Relaxed point defects in ScTiN2 (R-3m)

Each is one defect in a periodic cell, named by the atoms that it adds and removes. Nearby atoms may have rearranged, and its site needn't be the most stable one. Unless it was free, the lattice is the bulk crystal's, which may come from another functional.

One interstitial H atom (HN6Sc3Ti3), relaxed in r2SCAN with the lattice free:
13
Lattice="4.6519 2.685 -0.0011 -9.3038 0 0 0 3.5779 5.0636" pbc="T T T"
Sc -4.671 2.644 0.014
Sc -1.551 2.612 0.02
Sc 1.569 2.644 0.014
N -3.093 3.535 1.344
N -0.009 3.535 1.344
N 3.101 3.508 1.435
Ti -4.656 4.418 2.568
Ti -1.551 4.436 2.613
Ti 1.554 4.418 2.568
N -7.874 2.702 3.709
N -4.532 2.702 3.709
N 3.101 5.184 3.721
H -1.551 4.429 4.333
